Relaxed structures: C2/m TaSb2(001) on Fm-3m Rb2Te(111)

5 cells of TaSb2(001) on 3 of Rb2Te(111), with [150] along [1-21]; the film is strained by +1.5% and −1.9% in the plane and +0.2% along its normal. The learned potential PET-MAD placed the film on the substrate, for up to three pairs of terminations. DFT then relaxed up to 6 Å on each side of the interface, with the rest of the substrate held and the rest of the film rigid, and the same atoms of each slab alone.

The interface (24 Rb, 40 Sb, 20 Ta and 12 Te atoms), relaxed in r2SCAN+rVV10:
96
Lattice="0 10.3962 0 -9.0034 -5.1981 0 0 0 44.8" pbc="T T F"
Rb -3.003 -1.728 7.002
Rb -6.004 3.47 7.002
Rb -0.002 3.47 7.002
Te -6.004 0.004 8.184
Te -0.002 0.004 8.184
Te -3.003 5.203 8.184
Rb -5.998 -3.458 9.45
Rb -8.999 1.74 9.45
Rb -2.997 1.74 9.45
Rb -6.002 0 11.886
Rb 0 0 11.886
Rb -3.001 5.198 11.886
Te -6.002 -3.465 13.111
Te -3.001 1.733 13.111
Te 0 6.931 13.111
Rb -3.001 -1.733 14.336
Rb -6.002 3.465 14.336
Rb 0 3.465 14.336
Rb -6.002 -3.465 16.787
Rb -3.001 1.733 16.787
Rb 0 6.931 16.787
Te -3.001 -1.733 18.012
Te -6.002 3.465 18.012
Te 0 3.465 18.012
Rb -6.002 0 19.237
Rb 0 0 19.237
Rb -3.001 5.198 19.237
Rb -2.94 -1.619 21.823
Rb -5.9 3.484 21.835
Rb -0.081 3.445 21.886
Te -5.926 0.058 22.542
Rb -6.154 -3.358 22.609
Rb -8.994 1.577 22.633
Rb -2.962 1.784 22.864
Te -8.902 5.002 22.991
Te -3.14 5.427 22.977
Sb -8.351 -1.313 25.444
Ta -5.8 0.164 25.436
Ta -0.338 1.272 25.506
Ta -7.585 3.392 25.533
Ta -2.105 4.335 25.506
Ta -3.897 7.399 25.536
Sb -2.996 -0.326 25.622
Sb -4.817 2.826 25.617
Sb -6.53 5.978 25.779
Sb -1.128 7.013 25.782
Sb -5.589 -1.792 27.459
Sb -7.384 1.315 27.46
Sb -1.99 2.356 27.504
Sb -3.781 5.433 27.489
Sb -0.216 9.661 27.493
Ta -4.549 0.874 27.916
Ta -6.379 4.013 27.93
Ta -2.749 8.118 27.931
Ta -8.119 -3.323 27.956
Ta -0.965 5.082 27.954
Sb -8.243 -1.271 29.994
Sb -2.841 -0.231 29.994
Sb -4.641 2.887 29.994
Sb -6.442 6.006 29.994
Sb -1.04 7.046 29.994
Sb -5.866 0.137 30.47
Sb -0.464 1.177 30.47
Sb -7.666 3.256 30.47
Sb -2.264 4.296 30.47
Sb -4.065 7.415 30.47
Ta -4.169 -0.97 32.467
Ta -5.97 2.149 32.467
Ta -0.567 3.188 32.467
Ta -7.77 5.268 32.467
Ta -2.368 6.307 32.467
Sb -6.72 -2.474 33.033
Sb -8.521 0.645 33.033
Sb -3.119 1.684 33.033
Sb -4.919 4.803 33.033
Sb -1.318 8.962 33.033
Sb -5.672 0.23 34.669
Sb -0.27 1.27 34.669
Sb -7.473 3.349 34.669
Sb -2.071 4.389 34.669
Sb -3.872 7.508 34.669
Ta -8.23 -1.254 35.19
Ta -2.828 -0.214 35.19
Ta -4.628 2.904 35.19
Ta -6.429 6.023 35.19
Ta -1.027 7.063 35.19
Sb -6.477 -2.315 37.216
Sb -8.278 0.804 37.216
Sb -2.876 1.843 37.216
Sb -4.677 4.962 37.216
Sb -1.075 9.12 37.216
Sb -3.892 -0.827 37.853
Sb -5.692 2.291 37.853
Sb -0.29 3.331 37.853
Sb -7.493 5.41 37.853
Sb -2.091 6.45 37.853

The strained slab of C2/m TaSb2(001) alone (40 Sb and 20 Ta atoms), relaxed in r2SCAN+rVV10:
60
Lattice="0 10.3962 0 -9.0034 -5.1981 0 0 0 25.6" pbc="T T F"
Sb -8.305 -1.272 6.561
Sb -2.903 -0.233 6.561
Sb -4.703 2.886 6.561
Sb -6.504 6.005 6.561
Sb -1.102 7.045 6.562
Ta -5.676 0.246 6.687
Ta -0.274 1.285 6.687
Ta -7.477 3.364 6.686
Ta -2.075 4.404 6.687
Ta -3.875 7.523 6.686
Sb -5.577 -1.778 8.587
Sb -7.377 1.341 8.587
Sb -1.975 2.381 8.587
Sb -3.776 5.499 8.587
Sb -0.175 9.658 8.587
Ta -8.126 -3.253 9.005
Ta -4.525 0.906 9.005
Ta -6.326 4.025 9.005
Ta -0.924 5.064 9.005
Ta -2.724 8.183 9.005
Sb -8.222 -1.242 11.073
Sb -2.82 -0.203 11.073
Sb -4.62 2.916 11.073
Sb -6.421 6.035 11.073
Sb -1.019 7.075 11.073
Sb -5.845 0.166 11.549
Sb -0.442 1.206 11.549
Sb -7.645 3.285 11.549
Sb -2.243 4.324 11.549
Sb -4.044 7.443 11.549
Ta -4.148 -0.942 13.545
Ta -5.948 2.177 13.545
Ta -0.546 3.217 13.545
Ta -7.749 5.296 13.545
Ta -2.347 6.336 13.545
Sb -6.699 -2.445 14.111
Sb -8.499 0.673 14.111
Sb -3.097 1.713 14.111
Sb -4.898 4.832 14.111
Sb -1.297 8.99 14.111
Sb -5.651 0.259 15.748
Sb -0.249 1.299 15.748
Sb -7.452 3.378 15.748
Sb -2.05 4.417 15.748
Sb -3.85 7.536 15.748
Ta -8.209 -1.225 16.268
Ta -2.807 -0.186 16.268
Ta -4.607 2.933 16.268
Ta -6.408 6.052 16.268
Ta -1.006 7.092 16.268
Sb -6.456 -2.287 18.295
Sb -8.257 0.832 18.295
Sb -2.855 1.872 18.295
Sb -4.655 4.991 18.295
Sb -1.054 9.149 18.295
Sb -3.87 -0.799 18.932
Sb -5.671 2.32 18.932
Sb -0.269 3.36 18.932
Sb -7.472 5.439 18.932
Sb -2.07 6.479 18.932

The interface (24 Rb, 40 Sb, 20 Ta and 12 Te atoms), relaxed in r2SCAN+rVV10:
96
Lattice="0 10.3962 0 -9.0034 -5.1981 0 0 0 46.08" pbc="T T F"
Rb -3.003 -1.728 6.827
Rb -6.004 3.47 6.827
Rb -0.002 3.47 6.827
Te -6.004 0.004 8.008
Te -0.002 0.004 8.008
Te -3.003 5.203 8.008
Rb -5.998 -3.458 9.275
Rb -8.999 1.74 9.275
Rb -2.997 1.74 9.275
Rb -6.002 0 11.71
Rb 0 0 11.71
Rb -3.001 5.198 11.71
Te -6.002 -3.465 12.935
Te -3.001 1.733 12.935
Te 0 6.931 12.935
Rb -3.001 -1.733 14.161
Rb -6.002 3.465 14.161
Rb 0 3.465 14.161
Rb -6.002 -3.465 16.611
Rb -3.001 1.733 16.611
Rb 0 6.931 16.611
Te -3.001 -1.733 17.836
Te -6.002 3.465 17.836
Te 0 3.465 17.836
Rb -6.002 0 19.061
Rb 0 0 19.061
Rb -3.001 5.198 19.061
Rb -6.019 3.485 21.537
Rb -0.087 3.516 21.61
Rb -3.031 8.602 21.612
Te -5.985 -0.057 22.623
Te -0.064 0.107 22.626
Te -3.091 5.16 22.671
Rb -8.963 1.808 23.813
Rb -3.395 1.753 24.175
Rb -6.185 6.651 24.176
Sb -1.078 4.186 25.532
Sb -2.961 7.545 25.55
Sb -6.294 -0.587 25.644
Sb -0.689 0.148 25.636
Sb -6.367 3.318 25.591
Ta -4.356 -1.6 27.545
Ta -0.627 2.345 27.531
Ta -6.033 1.386 27.555
Ta -7.875 4.589 27.567
Ta -2.353 5.654 27.553
Sb -6.825 -3.172 27.997
Sb -8.564 -0.044 28.021
Sb -3.223 0.991 27.997
Sb -4.896 4.179 27.974
Sb -1.369 8.315 28.034
Sb -7.57 2.626 29.643
Sb -2.153 3.649 29.63
Sb -3.979 6.815 29.637
Sb -5.766 -0.47 29.736
Sb -0.353 0.552 29.729
Ta -8.338 -1.987 30.169
Ta -2.951 -0.921 30.171
Ta -4.742 2.182 30.164
Ta -6.54 5.305 30.159
Ta -1.174 6.32 30.16
Sb -6.625 -3.073 32.187
Sb -8.425 0.046 32.187
Sb -3.023 1.086 32.187
Sb -4.824 4.205 32.187
Sb -1.222 8.363 32.187
Sb -4.247 -1.664 32.664
Sb -6.048 1.454 32.664
Sb -0.646 2.494 32.664
Sb -7.849 4.573 32.664
Sb -2.447 5.613 32.664
Ta -7.952 -3.813 34.679
Ta -4.35 0.345 34.679
Ta -6.151 3.464 34.679
Ta -0.749 4.504 34.679
Ta -2.55 7.622 34.679
Sb -6.886 -1.115 35.127
Sb -1.484 -0.075 35.127
Sb -8.687 2.004 35.127
Sb -3.285 3.044 35.127
Sb -5.086 6.163 35.127
Sb -4.13 -1.607 36.923
Sb -5.93 1.512 36.923
Sb -0.528 2.552 36.923
Sb -7.731 4.631 36.923
Sb -2.329 5.671 36.923
Ta -6.622 -3.043 37.193
Ta -8.423 0.076 37.193
Ta -3.021 1.115 37.193
Ta -4.822 4.234 37.193
Ta -1.22 8.393 37.193
Sb -7.835 -1.659 39.284
Sb -2.433 -0.62 39.284
Sb -4.234 2.499 39.284
Sb -6.035 5.618 39.284
Sb -0.633 6.658 39.284

The strained slab of C2/m TaSb2(001) alone (40 Sb and 20 Ta atoms), relaxed in r2SCAN+rVV10:
60
Lattice="0 10.3962 0 -9.0034 -5.1981 0 0 0 26.88" pbc="T T F"
Sb -6.506 3.268 6.6
Sb -1.005 4.149 6.589
Sb -2.978 7.554 6.587
Sb -6.157 -0.643 6.657
Sb -0.721 0.317 6.668
Ta -4.388 -1.613 8.57
Ta -6.018 1.355 8.558
Ta -0.66 2.328 8.587
Ta -7.917 4.639 8.567
Ta -2.399 5.627 8.568
Sb -4.934 4.163 8.932
Sb -6.838 -3.167 9.005
Sb -8.554 -0.036 8.965
Sb -3.234 0.981 9.014
Sb -1.382 8.326 8.977
Sb -7.593 2.625 10.617
Sb -2.187 3.646 10.649
Sb -4.007 6.805 10.649
Sb -5.786 -0.466 10.763
Sb -0.365 0.541 10.773
Ta -1.198 6.319 11.122
Ta -8.358 -1.986 11.165
Ta -2.963 -0.931 11.174
Ta -4.767 2.19 11.165
Ta -6.553 5.291 11.161
Sb -6.648 -3.077 13.185
Sb -8.448 0.042 13.185
Sb -3.046 1.082 13.185
Sb -4.847 4.201 13.185
Sb -1.246 8.359 13.185
Sb -4.271 -1.669 13.661
Sb -6.071 1.45 13.661
Sb -0.669 2.49 13.661
Sb -7.872 4.569 13.661
Sb -2.47 5.609 13.661
Ta -7.975 -3.817 15.677
Ta -4.373 0.341 15.677
Ta -6.174 3.46 15.677
Ta -0.772 4.5 15.677
Ta -2.573 7.618 15.677
Sb -6.909 -1.119 16.124
Sb -1.507 -0.079 16.124
Sb -8.71 2 16.124
Sb -3.308 3.04 16.124
Sb -5.109 6.159 16.124
Sb -4.153 -1.611 17.92
Sb -5.953 1.508 17.92
Sb -0.551 2.548 17.92
Sb -7.754 4.627 17.92
Sb -2.352 5.667 17.92
Ta -6.646 -3.047 18.191
Ta -8.446 0.072 18.191
Ta -3.044 1.111 18.191
Ta -4.845 4.23 18.191
Ta -1.244 8.389 18.191
Sb -7.859 -1.663 20.282
Sb -2.456 -0.624 20.282
Sb -4.257 2.495 20.282
Sb -6.058 5.614 20.282
Sb -0.656 6.654 20.282

The interface (24 Rb, 40 Sb, 20 Ta and 12 Te atoms), relaxed in r2SCAN+rVV10:
96
Lattice="0 10.3962 0 -9.0034 -5.1981 0 0 0 46.08" pbc="T T F"
Rb -3.003 -1.728 6.984
Rb -6.004 3.47 6.984
Rb -0.002 3.47 6.984
Te -6.004 0.004 8.165
Te -0.002 0.004 8.165
Te -3.003 5.203 8.165
Rb -5.998 -3.458 9.432
Rb -8.999 1.74 9.432
Rb -2.997 1.74 9.432
Rb -6.002 0 11.868
Rb 0 0 11.868
Rb -3.001 5.198 11.868
Te -6.002 -3.465 13.093
Te -3.001 1.733 13.093
Te 0 6.931 13.093
Rb -3.001 -1.733 14.318
Rb -6.002 3.465 14.318
Rb 0 3.465 14.318
Rb -6.002 -3.465 16.768
Rb -3.001 1.733 16.768
Rb 0 6.931 16.768
Te -3.001 -1.733 17.994
Te -6.002 3.465 17.994
Te 0 3.465 17.994
Rb -6.002 0 19.219
Rb 0 0 19.219
Rb -3.001 5.198 19.219
Rb -6.057 3.416 21.694
Rb -0.02 3.441 21.694
Rb -3.074 8.615 21.697
Te -3.058 5.14 22.843
Te -0.059 10.359 22.802
Te -6.081 -0.048 22.977
Rb -2.986 1.701 23.976
Rb -6.048 6.793 24.132
Rb -0.123 6.976 24.096
Sb -8.76 -3.475 26.835
Sb -5.217 0.682 26.796
Sb -6.907 3.738 26.831
Sb -1.558 4.811 26.832
Sb -3.289 7.894 26.825
Sb -6.106 -1.997 27.54
Sb -4.363 5.282 27.548
Sb -0.704 9.444 27.515
Sb -7.982 1.092 27.594
Sb -2.555 2.135 27.586
Ta -6.17 0.055 29.492
Ta -0.751 1.1 29.491
Ta -7.957 3.186 29.492
Ta -2.571 4.222 29.489
Ta -4.348 7.346 29.492
Sb -8.737 -1.43 30.012
Sb -3.33 -0.385 30.005
Sb -5.134 2.722 30.009
Sb -6.924 5.853 30.014
Sb -1.526 6.889 30.016
Sb -5.864 -1.851 31.659
Sb -7.668 1.268 31.662
Sb -2.264 2.308 31.659
Sb -4.066 5.429 31.662
Sb -0.462 9.586 31.659
Ta -8.436 -3.341 32.201
Ta -4.835 0.818 32.201
Ta -6.636 3.937 32.201
Ta -1.233 4.976 32.201
Ta -3.034 8.095 32.201
Sb -8.541 -1.333 34.201
Sb -3.139 -0.294 34.201
Sb -4.94 2.825 34.201
Sb -6.741 5.944 34.201
Sb -1.339 6.984 34.201
Sb -6.164 0.075 34.677
Sb -0.762 1.114 34.677
Sb -7.965 3.194 34.677
Sb -2.563 4.233 34.677
Sb -4.364 7.352 34.677
Ta -4.469 -1.037 36.71
Ta -6.27 2.082 36.71
Ta -0.868 3.122 36.71
Ta -8.071 5.201 36.71
Ta -2.669 6.241 36.71
Sb -6.99 -2.489 37.14
Sb -8.79 0.63 37.14
Sb -3.388 1.67 37.14
Sb -5.189 4.789 37.14
Sb -1.588 8.947 37.14
Ta -8.65 -1.368 39.071
Ta -3.248 -0.328 39.071
Sb -6.038 0.142 39.084
Sb -0.636 1.182 39.084
Ta -5.048 2.791 39.071
Sb -7.839 3.261 39.084
Sb -2.437 4.301 39.084
Ta -6.849 5.91 39.071
Ta -1.447 6.949 39.071
Sb -4.238 7.42 39.084

The strained slab of C2/m TaSb2(001) alone (40 Sb and 20 Ta atoms), relaxed in r2SCAN+rVV10:
60
Lattice="0 10.3962 0 -9.0034 -5.1981 0 0 0 25.6" pbc="T T F"
Sb -8.771 -3.521 6.667
Sb -5.175 0.648 6.667
Sb -6.964 3.746 6.667
Sb -1.575 4.791 6.664
Sb -3.371 7.915 6.666
Sb -6.16 -2.009 7.391
Sb -7.972 1.103 7.398
Sb -2.563 2.145 7.396
Sb -4.364 5.267 7.396
Sb -0.757 9.427 7.39
Ta -6.172 0.065 9.333
Ta -0.768 1.104 9.333
Ta -7.971 3.183 9.333
Ta -2.571 4.222 9.334
Ta -4.371 7.343 9.334
Sb -8.741 -1.426 9.862
Sb -3.338 -0.386 9.862
Sb -5.139 2.733 9.864
Sb -6.939 5.852 9.862
Sb -1.538 6.891 9.862
Sb -5.876 -1.848 11.504
Sb -7.677 1.271 11.505
Sb -2.275 2.31 11.505
Sb -4.076 5.43 11.505
Sb -0.474 9.588 11.504
Ta -8.447 -3.339 12.048
Ta -4.846 0.82 12.048
Ta -6.647 3.938 12.048
Ta -1.245 4.978 12.048
Ta -3.045 8.097 12.048
Sb -8.553 -1.332 14.047
Sb -3.151 -0.292 14.047
Sb -4.951 2.827 14.047
Sb -6.752 5.946 14.047
Sb -1.35 6.986 14.047
Sb -6.176 0.077 14.524
Sb -0.773 1.116 14.524
Sb -7.976 3.196 14.524
Sb -2.574 4.235 14.524
Sb -4.375 7.354 14.524
Ta -4.481 -1.035 16.557
Ta -6.281 2.084 16.557
Ta -0.879 3.124 16.557
Ta -8.082 5.203 16.557
Ta -2.68 6.243 16.557
Sb -7.001 -2.487 16.986
Sb -8.802 0.632 16.986
Sb -3.4 1.672 16.986
Sb -5.2 4.791 16.986
Sb -1.599 8.949 16.986
Ta -8.661 -1.366 18.917
Ta -3.259 -0.326 18.917
Sb -6.05 0.144 18.931
Sb -0.648 1.184 18.931
Ta -5.06 2.793 18.917
Sb -7.85 3.263 18.931
Sb -2.448 4.303 18.931
Ta -6.86 5.912 18.917
Ta -1.458 6.951 18.917
Sb -4.249 7.422 18.931
